Relaxed surfaces of MgZr4N5 (I4/m)

Miller indices refer to the conventional cell with roughly a = 7.2 Å, c = 4.5 Å. A slab's termination, or an adsorbate's site, needn't be the most stable one. Unless it was free, the lattice is the bulk crystal's, which may come from another functional.

A (001) slab with CO added as an adsorbate (CMg4N20OZr16), relaxed in RPBE with the first 20 atoms held:
42
Lattice="7.2597 0 0 0 7.2597 0 0 0 21.8568" pbc="T T F"
N 0 0 6.206
N 2.913 1.433 6.239
N 5.827 2.913 6.239
N 1.433 4.347 6.239
N 4.347 5.827 6.239
Mg 3.63 3.63 6.3
Zr 5.077 0.761 6.371
Zr 0.761 2.183 6.371
Zr 6.499 5.077 6.371
Zr 2.183 6.499 6.371
Mg 0 0 8.523
N 5.113 0.701 8.47
N 0.701 2.147 8.47
N 6.559 5.113 8.47
N 2.147 6.559 8.47
Zr 2.898 1.49 8.588
Zr 5.77 2.898 8.588
N 3.63 3.63 8.566
Zr 1.49 4.362 8.588
Zr 4.362 5.77 8.588
N 0.001 0.001 10.789
Zr 5.11 0.72 10.778
Zr 0.735 2.141 10.759
Mg 3.637 3.642 10.845
Zr 6.501 5.131 10.782
Zr 2.174 6.516 10.778
N 2.924 1.479 10.888
N 5.78 2.928 10.89
N 1.477 4.334 10.886
N 4.327 5.778 10.863
Zr 2.866 1.461 12.99
Zr 5.809 2.867 12.988
Zr 1.448 4.395 12.985
Mg 0.017 0.007 13.056
N 5.072 0.748 13.105
N 0.721 2.204 13.11
N 3.626 3.607 13.126
N 6.576 5.061 13.103
Zr 4.41 5.831 13.082
N 2.176 6.552 13.091
C 4.545 5.831 15.489
O 4.692 5.861 16.636

A (001) slab with CO added as an adsorbate (CMg4N20OZr16), relaxed in RPBE with the first 20 atoms held:
42
Lattice="7.2597 0 0 0 7.2597 0 0 0 21.8568" pbc="T T F"
N 0 0 6.206
N 2.913 1.433 6.239
N 5.827 2.913 6.239
N 1.433 4.347 6.239
N 4.347 5.827 6.239
Mg 3.63 3.63 6.3
Zr 5.077 0.761 6.371
Zr 0.761 2.183 6.371
Zr 6.499 5.077 6.371
Zr 2.183 6.499 6.371
Mg 0 0 8.523
N 5.113 0.701 8.47
N 0.701 2.147 8.47
N 6.559 5.113 8.47
N 2.147 6.559 8.47
Zr 2.898 1.49 8.588
Zr 5.77 2.898 8.588
N 3.63 3.63 8.566
Zr 1.49 4.362 8.588
Zr 4.362 5.77 8.588
Zr 5.088 0.731 10.772
Zr 0.746 2.148 10.778
Mg 3.629 3.629 10.779
Zr 6.516 5.113 10.769
Zr 2.169 6.526 10.772
N 0.002 7.258 10.78
N 2.918 1.465 10.918
N 5.799 2.913 10.893
N 1.458 4.34 10.908
N 4.345 5.807 10.923
N 3.66 3.684 12.811
Zr 5.834 2.822 13.017
Zr 1.414 4.401 13.039
Mg 0.013 7.249 13.045
N 5.09 0.679 13.086
Zr 2.854 1.459 13.126
N 0.67 2.181 13.078
N 6.573 5.068 13.093
Zr 4.407 5.843 13.115
N 2.181 6.582 13.103
C 3.517 3.399 14.201
O 3.841 4.475 14.933
